Relaxed structures: amorphous Ti50Si34Ta16 oxide

A learned potential made each cell by melting and quenching, and DFT then relaxed it at 0 K.

A cell of the glass, with its volume free (O69Si11Ta6Ti16), relaxed in r2SCAN+rVV10:
102
Lattice="11.0633 0 0 0 11.0633 0 0 0 11.0633" pbc="T T T"
O 3.58 4.212 0.049
O 8.938 10.981 0.003
O 0.34 3.674 0.125
O 10.207 6.134 0.227
O 6.028 7.771 0.248
O 10.445 8.776 0.247
Ta 10.942 10.611 0.56
O 6.053 3.95 0.668
O 2.037 1.812 0.76
O 4.263 10.097 0.878
Si 7.555 3.684 1.117
Si 10.051 7.479 1.08
O 6.607 10.47 1.23
O 10.62 1.383 1.266
Si 0.687 2.54 1.253
Si 4.597 4.254 1.32
O 1.52 10.212 1.354
O 7.761 2.154 1.548
O 8.518 7.652 1.59
Ti 8.047 0.359 1.695
Ta 5.495 8.751 1.796
O 8.108 4.811 2.092
O 4.751 5.592 2.2
O 3.849 8.044 2.189
O 4.089 3.072 2.33
O 9.375 10.316 2.434
O 10.85 7.562 2.508
Ta 2.993 10.079 2.587
O 0.936 3.21 2.71
O 2.012 6.35 3.209
O 2.896 0.749 3.274
O 6.731 8.463 3.346
Ti 8.508 8.001 3.355
O 4.763 9.918 3.508
Si 1.041 7.564 3.567
O 1.814 9.005 3.647
Si 8.368 4.839 3.696
Ti 3.756 6.089 3.655
O 7.737 0.704 3.789
Ti 3.593 2.387 3.926
O 9.631 3.867 3.917
O 10.711 1.17 4.074
O 8.669 6.396 4.077
Ti 9.447 11.018 4.281
O 5.202 1.767 4.436
Ta 0.185 3.013 4.47
O 7.053 4.347 4.464
O 3.477 4.483 4.548
O 9.524 9.028 4.661
O 4.463 7.249 4.86
Si 6.596 1.118 4.984
O 0.377 7.308 5.008
Ti 5.557 9.15 5.148
O 1.961 2.473 5.18
O 0.535 4.662 5.564
O 6.332 10.719 5.646
Si 10.485 8.311 5.828
O 7.246 2.161 6.015
O 9.346 0.1 6.075
O 6.52 7.934 6.051
O 10.292 2.558 6.296
Ti 7.189 4.028 6.296
Ti 2.556 4.492 6.327
O 0.311 9.419 6.544
O 8.821 4.658 6.606
O 5.897 5.326 6.703
O 4.356 9.077 6.703
O 3.343 0.457 6.807
O 3.253 6.066 6.942
Ta 5.022 6.911 6.886
O 9.579 7.446 6.853
O 3.632 3.213 6.953
Si 10.126 1.12 7.052
Ti 10.607 4.353 7.203
Ti 2.328 1.914 7.337
O 0.554 0.745 7.519
O 1.277 3.673 7.638
Si 3.744 10.231 7.693
O 8.986 1.088 8.292
O 6.914 3.5 8.26
Ti 0.686 9.762 8.334
O 2.447 9.593 8.405
Ti 9.749 7.488 8.644
O 9.414 9.487 8.607
O 10.536 5.639 8.672
O 5.531 7.365 8.703
O 9.813 3.34 8.833
O 0.352 8.082 8.958
O 4.662 10.669 8.977
O 2.656 1.842 9.094
Ta 8.04 2.579 9.251
Ti 8.317 10.596 9.384
O 8.089 7.204 9.549
O 6.839 9.523 9.678
Si 6.635 7.872 9.782
O 6.999 1.084 9.864
O 0.402 10.869 9.923
Ti 10.223 4.628 10.246
Ti 5.387 11.027 10.574
Ti 3.223 2.46 10.656
O 8.444 3.824 10.784
O 4.73 1.537 11.008

A cell of the glass, with its volume free (O66Si11Ta4Ti17), relaxed in r2SCAN+rVV10:
98
Lattice="10.7685 0 0 0 10.7685 0 0 0 10.7685" pbc="T T T"
O 0.833 3.638 0.024
O 3.592 3.3 0.277
O 7.147 4.282 0.256
O 1.152 8.667 0.35
O 9.463 5.664 0.581
O 8.129 9.857 0.77
Ta 2.109 2.384 0.915
O 5.008 5.436 1.07
Ti 9.582 0.697 1.425
Ti 3.812 6.722 1.379
O 2.045 6.051 1.505
Ti 3.845 10.085 1.53
Ta 6.816 8.655 1.605
O 4.903 8.294 1.833
O 5.683 10.574 1.793
O 3.022 0.882 1.851
O 0.185 1.915 1.874
Si 0.755 8.898 1.908
O 5.807 3.021 1.953
O 7.448 6.819 1.972
O 10.53 7.554 1.986
Ti 6.427 4.801 2.178
O 10.539 10.114 2.214
O 8.084 1.355 2.265
Ti 9.262 6.193 2.47
Ti 6.331 1.379 2.554
O 2.034 3.477 2.711
O 2.201 8.878 2.717
O 8.274 4.57 3.016
Ti 1.91 5.29 3.123
O 0.016 5.35 3.349
O 3.585 6.595 3.408
O 7.395 9.038 3.363
Ti 0.601 2.494 3.722
O 5.662 5.184 3.686
O 1.226 0.883 4.125
O 9.056 7.144 4.12
O 9.619 2.563 4.166
O 5.887 1.252 4.307
Si 8.636 3.8 4.457
Ti 2.417 7.97 4.527
Si 7.892 8.177 4.666
O 1.819 6.125 4.823
Ti 5.066 6.384 4.989
O 7.247 3.307 5.062
O 0.658 8.145 5.078
O 6.643 7.266 5.169
O 1.186 3.458 5.26
Ta 10.623 6.199 5.444
O 2.758 9.888 5.39
O 9.309 4.816 5.495
Si 1.612 0.277 5.574
Si 6.405 2.06 5.627
O 3.927 7.815 5.643
O 8.51 9.292 5.69
O 5.904 9.67 6.136
O 4.912 5.245 6.349
O 0.308 10.502 6.305
O 2.284 1.445 6.442
O 7.353 1.114 6.545
O 5.182 2.662 6.468
O 9.627 7.265 6.634
Si 1.722 2.942 6.706
Ti 4.238 9.595 6.66
Ti 10.325 8.959 6.924
O 0.759 5.623 7.032
Ti 7.461 10.152 7.05
Si 4.553 3.931 7.246
O 2.949 3.778 7.323
O 4.286 0.414 7.681
O 0.55 2.767 7.835
O 0.948 8.206 7.891
O 2.986 6.549 8.056
Si 1.374 6.639 8.12
O 7.495 8.269 8.096
O 9.198 10.035 8.095
O 4.338 8.815 8.342
O 5.135 3.976 8.768
O 5.486 6.551 8.772
Si 4.079 7.325 8.936
O 6.774 10.469 8.923
O 7.989 5.892 9.148
Si 6.952 7.11 9.055
Ti 5.022 0.147 9.26
Ta 0.007 2.458 9.611
O 9.247 3.628 9.573
O 0.883 6.146 9.577
Ti 8.308 9.399 9.655
O 9.561 8.114 9.939
O 1.56 1.338 10.207
O 5.518 1.698 10.155
Si 8.477 4.844 10.273
O 9.669 1.012 10.395
O 6.86 8.031 10.448
Ti 5.343 3.436 10.478
O 3.612 7.373 10.467
O 3.915 10.153 10.579
Ti 0.064 7.184 10.764

A cell of the glass, with its volume free (O69Si11Ta6Ti16), relaxed in r2SCAN+rVV10:
102
Lattice="10.9448 0 0 0 10.9448 0 0 0 10.9448" pbc="T T T"
O 2.965 3.27 0.03
Ti 1.004 3.202 0.142
O 7.283 3.762 0.068
O 5.485 8.071 0.074
Si 0.582 9.309 0.311
O 5.015 1.551 0.387
Ti 8.801 4.707 0.514
O 10.324 6.136 0.455
O 10.056 8.501 0.715
Ti 3.069 5.249 0.911
O 2.066 9.017 0.944
O 10.171 3.634 0.976
O 4.79 4.731 1.333
O 7.362 9.414 1.515
O 0.053 10.479 1.5
O 1.447 4.581 1.575
Ti 9.063 10.084 1.701
O 0.988 2.108 1.768
Si 5.628 1.512 1.865
O 7.192 1.919 1.981
O 8.457 5.808 1.977
O 3.076 6.522 2.154
Ti 10.1 6.94 2.155
O 5.513 0.026 2.406
Ti 2.863 8.254 2.48
O 4.612 8.648 2.744
O 4.831 2.556 2.808
Si 5.152 4.155 2.805
O 9.06 0.538 2.943
Ti 0.685 0.537 3.047
Ta 0.231 3.501 2.966
O 0.753 7.224 2.978
O 9.217 8.49 3.011
O 9.118 3.245 3.245
Si 8.179 1.89 3.274
O 6.658 4.418 3.318
O 2.476 0.316 3.368
Si 5.483 9.779 3.482
O 10.279 5.402 3.553
O 4.17 4.779 3.897
Ti 8.243 5.053 3.861
O 0.225 1.977 4.096
O 6.888 9.234 4.05
O 1.514 4.232 4.218
O 2.468 8.705 4.199
O 0.181 10.128 4.192
Si 8.183 8.33 4.272
O 7.875 6.75 4.388
O 7.385 1.979 4.694
Ta 0.905 6.217 4.789
O 4.843 10.462 4.82
Ti 3.253 0.396 4.997
Si 1.216 9.272 5.078
O 3.136 2.193 5.246
Ta 3.348 4.055 5.449
O 2.606 5.968 5.482
O 8.903 8.787 5.647
O 8.281 4.39 5.694
O 0.567 7.923 5.684
O 1.965 10.405 6.029
O 5.237 3.691 6.071
Ti 6.881 2.995 6.196
O 10.844 5.374 6.176
Si 8.335 8.406 7.107
O 4.101 0.212 7.162
O 6.694 1.356 7.207
O 2.443 4.028 7.196
O 8.128 6.79 7.242
O 6.914 9.219 7.187
Ti 8.936 5.135 7.376
O 1.032 1.451 7.571
Ta 5.874 10.733 7.673
O 10.368 3.642 7.858
O 7.512 3.906 7.895
Ta 1.039 5.053 7.936
O 1.976 6.703 7.906
Ti 2.423 0.321 8.027
O 9.443 1.102 8.223
Si 10.717 2.118 8.325
O 10.382 6.309 8.308
O 9.373 8.945 8.283
O 2.143 9.6 8.533
O 4.283 8.068 8.732
Ti 2.419 7.909 9.092
O 5.066 3.16 9.309
Ti 9.604 10.578 9.277
O 3.192 1.191 9.443
Ti 6.521 4.246 9.469
O 5.805 5.905 9.458
O 6.133 10.518 9.476
O 1.132 4.62 9.738
O 8.647 5.436 9.695
O 0.171 2.143 9.905
Si 4.837 7.099 9.904
Ta 9.73 7.166 9.88
O 0.703 7.96 10.037
O 0.252 10.382 10.002
O 7.999 7.954 10.12
Si 4.061 2.292 10.255
O 3.359 6.503 10.413
Ti 6.863 9.218 10.768
O 8.625 10.629 10.785

A cell of the glass, with its volume free (O69Si11Ta6Ti16), relaxed in r2SCAN+rVV10:
102
Lattice="11.2699 0 0 0 11.2699 0 0 0 11.2699" pbc="T T T"
O 1.768 0.842 0.166
O 4.513 4.279 0.577
Ti 3.867 8.492 0.795
Ti 7.324 10.166 0.784
O 0.007 7.675 0.921
O 6.957 8.354 1.034
O 4.836 6.81 1.178
O 9.126 9.783 1.193
O 4.876 9.921 1.183
O 4.816 1.604 1.331
Ti 5.833 3.113 1.282
O 10.659 4.246 1.527
O 2.271 5.801 1.543
O 7.129 4.665 1.642
Ti 6.661 6.713 1.602
Si 1.76 1.334 1.713
O 2.299 2.855 1.762
O 8.845 6.73 1.793
Ti 9.007 4.932 1.955
O 0.234 1.253 2.243
Ti 1.357 7.22 2.166
O 2.775 8.353 2.226
Ti 9.664 8.457 2.201
O 6.823 11.173 2.222
Ti 4.561 0.142 2.278
Ti 3.149 4.34 2.299
O 2.758 0.313 2.503
O 4.905 4.073 3.014
O 6.826 2.501 3.071
O 11.26 8.942 3.14
O 9.15 0.457 3.321
O 6.469 6.37 3.429
Si 10.673 1.004 3.593
O 8.619 4.536 3.657
O 0.721 6.491 3.683
O 8.653 8.54 3.739
Ta 6.664 4.504 3.804
Ta 7.345 0.778 3.892
O 2.426 4.501 3.964
O 5.106 0.33 4.058
O 10.483 2.373 4.436
O 0.24 11.21 4.484
Si 0.25 9.609 4.622
Si 1.573 5.606 4.762
O 4.17 8.915 5.17
O 8.057 1.803 5.345
Si 9.084 8.221 5.26
O 1.622 9.108 5.283
O 6.996 10.662 5.262
O 2.645 6.653 5.424
O 9.565 6.682 5.475
O 6.499 4.354 5.636
O 10.316 9.191 5.637
Si 9.498 2.42 5.731
Ta 5.163 10.441 5.711
O 0.482 5 5.78
Si 2.828 8.197 5.841
O 9.191 3.905 6.256
O 7.898 8.34 6.344
O 4.158 0.457 6.609
Ta 10.131 5.438 6.745
O 10.241 1.635 6.92
O 4.232 3.797 6.956
Ti 5.923 4.363 7.393
O 5.588 9.491 7.395
O 5.869 6.324 7.512
O 2.963 8.235 7.454
Ta 6.667 7.972 7.688
O 0.011 6.286 8.037
O 8.638 5.844 8.144
O 6.698 3.078 8.34
O 10.996 3.846 8.256
Ti 3.751 0.75 8.378
Si 3.443 3.874 8.371
O 2.207 4.895 8.416
Ta 10.459 1.953 8.798
O 2.976 2.375 8.772
Si 0.683 5.066 8.852
O 2.74 10.521 8.897
O 0.453 0.636 9.026
O 5.3 0.84 9.133
O 8.724 1.41 9.142
O 4.607 4.639 9.246
O 7.403 8.015 9.346
Ti 2.818 8.462 9.269
Ti 6.96 1.606 9.662
O 1.259 7.652 9.729
Ti 8.442 6.391 9.831
O 9.849 7.488 10.082
O 4.096 7.47 10.153
Ti 1.371 10.858 10.256
O 0.521 5.071 10.463
O 10.658 2.704 10.594
Si 11.224 8.125 10.602
O 11.245 9.745 10.567
O 7.172 11.165 10.634
Ti 4.91 5.746 10.734
O 6.668 6.003 10.787
O 9.157 4.933 10.916
O 2.627 9.387 10.991
O 6.838 2.642 11.122
Si 10.611 4.195 11.175

A cell of the glass, with its volume free (O68Si12Ta4Ti17), relaxed in r2SCAN+rVV10:
101
Lattice="10.9268 0 0 0 10.9268 0 0 0 10.9268" pbc="T T T"
Ti 6.843 4.836 0.032
Ti 1.647 4.385 0.052
O 4.419 6.864 0.05
Si 4.258 8.503 0.112
O 0.212 10.756 0.071
O 6.665 2.832 0.221
O 9.013 4.267 0.453
O 1.583 2.66 0.63
O 8.918 7.726 0.813
O 3.317 4.455 1.057
O 0.499 5.171 1.265
O 6.213 0.173 1.437
Ta 10.062 0.913 1.452
Ti 3.181 2.118 1.451
O 6.162 5.463 1.488
O 0.888 8.442 1.566
O 4.591 9.019 1.6
O 9.155 10.207 1.616
Ti 6.605 1.853 1.835
Si 10.033 4.527 1.773
O 8.415 1.691 1.871
Ti 4.274 5.753 1.887
O 2.839 0.428 1.979
Si 8.62 8.733 2.036
O 10.413 3.027 2.332
O 3.002 7 2.27
O 7.043 8.771 2.341
Si 5.795 9.792 2.355
O 4.82 2.32 2.609
Si 1.804 7.905 2.812
O 0.248 0.599 2.941
O 9.358 5.403 2.924
O 9.364 8.251 3.385
O 2.113 2.264 3.604
O 4.513 5.192 3.562
O 2.295 9.238 3.608
Ta 2.049 0.188 3.766
O 5.425 10.327 3.811
O 6.867 1.889 3.94
O 0.905 7.05 3.853
Ti 0.411 2.784 3.984
Ti 10.072 6.734 4.007
Ti 4.919 1.783 4.415
O 0.694 4.395 4.789
O 3.583 0.555 4.873
Si 4.447 4.896 5.139
O 10.509 1.861 5.219
O 8.456 10.919 5.205
Si 7.393 1.192 5.345
O 4.647 3.287 5.315
O 5.058 8.191 5.298
O 1.111 10.818 5.516
O 2.998 5.359 5.722
O 9.624 6.65 5.718
Ti 4.829 9.947 5.696
O 5.906 0.762 5.896
O 5.598 5.661 5.954
Ti 10.096 0.19 6.052
Si 1.653 4.54 6.095
O 8.052 2.239 6.389
O 10.474 9.352 6.514
O 3.238 9.637 6.608
O 2.164 3.091 6.661
O 8.224 4.777 6.763
Ti 5.642 7.286 6.767
Si 8.705 6.293 6.983
Ta 1.406 9.385 7.033
O 7.429 7.266 7.127
O 0.805 5.176 7.295
O 5.852 9.417 7.313
Si 7.82 3.408 7.472
O 1.459 7.602 7.578
O 9.979 0.702 7.844
O 6.33 3.286 8.031
O 4.017 1.882 8.204
Si 2.635 2.729 8.167
O 4.461 6.749 8.177
O 9.602 6.495 8.344
Ti 0.638 6.367 8.641
O 1.145 10.106 8.749
O 1.43 1.876 8.827
O 8.73 3.34 8.826
Ti 6.503 9.897 8.927
O 2.898 4.007 9.144
Ti 0.16 0.74 9.237
O 6.413 0.782 9.251
O 8.105 9.096 9.351
Ta 5.4 2.356 9.456
Ti 3.91 5.739 9.493
O 0.113 4.336 9.741
O 5.289 4.501 9.94
O 2.042 6.124 9.903
Ti 8.825 7.549 9.928
O 10.841 7.825 9.918
O 7.568 6.203 9.993
O 5.344 9.146 10.034
Si 9.714 3.486 10.057
O 10.034 1.948 10.551
O 2.777 8.922 10.569
Ti 0.99 9.022 10.797
O 4.178 1.907 10.903

A cell of the glass, with its volume free (O69Si11Ta6Ti16), relaxed in r2SCAN+rVV10:
102
Lattice="11.1594 0 0 0 11.1594 0 0 0 11.1594" pbc="T T T"
Si 1.763 4.089 0.054
O 1.491 8.171 0.229
O 4.089 8.94 0.517
O 1.487 5.585 0.561
O 8.721 10.451 0.633
O 8.82 3.134 0.674
O 9.655 7.976 0.679
Ti 2.196 9.722 0.859
Ti 6.452 0.879 1.012
Ta 0.087 6.837 0.979
O 5.019 1.972 1.171
O 2.739 3.395 1.222
Si 4.395 3.461 1.206
Si 8.93 9.13 1.534
O 0.573 10.349 1.493
O 10.128 5.461 1.614
Ta 5.666 8.43 1.604
O 5.627 6.612 1.961
Ti 9.009 4.144 2.139
O 5.553 10.581 2.072
O 7.516 8.773 2.357
O 1.185 1.643 2.492
O 4.847 4.214 2.537
O 2.859 10.57 2.496
O 7.47 1.37 2.55
O 0.554 7.567 2.592
O 7.427 4.842 2.741
Si 5.91 5.337 2.937
O 9.723 9.272 2.979
Ti 0.855 11.134 3.077
Si 4.332 10.289 3.151
O 9.934 3.219 3.349
O 4.587 8.694 3.259
Ti 1.936 2.978 3.447
O 1.631 4.827 3.562
O 3.559 2.31 3.796
O 10.56 0.517 4.072
Si 7.358 1.199 4.171
Ti 10.958 8.271 4.201
Ti 8.206 9.19 4.315
O 5.598 5.75 4.466
O 10.168 6.46 4.458
O 1.144 9.652 4.489
O 7.38 10.767 4.542
O 4.381 11.081 4.547
O 6.008 1.958 4.64
Si 4.486 1.528 4.846
Ti 10.36 2.152 4.786
O 7.166 7.843 4.915
O 1.075 2.596 5.008
Ti 0.891 5.487 5.029
O 8.444 1.839 5.231
O 1.224 7.333 5.244
O 9.665 8.917 5.357
Si 6.611 6.45 5.509
O 10.461 4.41 5.7
O 7.879 5.414 5.655
Si 9.45 5.695 5.711
Ta 1.981 8.925 6.199
O 3.973 1.839 6.334
O 1.651 4.813 6.513
O 3.587 8.046 6.522
O 10.401 2.153 6.714
O 2.262 10.756 6.696
O 5.892 6.7 6.917
O 9.796 6.461 7.091
Ti 0.542 3.464 7.209
Ti 8.595 1.575 7.313
Ti 2.934 1.037 7.538
O 0.915 8.52 7.648
O 6.78 1.106 7.741
O 9.35 0.156 8.049
O 1.643 2.212 7.987
Ti 4.511 7.229 7.966
O 4.172 0.125 8.629
O 8.681 2.788 8.629
O 10.781 4.357 8.588
O 4.373 5.593 8.765
O 5.603 8.508 8.916
O 4.805 2.814 8.979
Ta 9.728 6.187 8.965
O 8.152 7.302 9.071
O 3.123 8.257 9.091
Ti 5.805 1.232 9.198
O 7.806 9.847 9.378
Ti 1.286 8.572 9.496
Si 4.204 4.201 9.581
Si 7.124 8.428 9.606
O 2.602 4.039 9.834
O 0.017 7 9.842
O 10.966 9.714 9.762
Ti 4.238 9.799 9.865
Ta 9.453 10.74 9.895
Ta 9.775 3.186 10.195
O 8.967 5.029 10.18
O 10.058 1.281 10.339
O 2.368 10.309 10.313
O 7.057 1.522 10.575
O 5.487 10.886 10.629
O 0.355 3.357 11.015
O 4.855 4.338 11.08
O 6.709 8.216 11.155
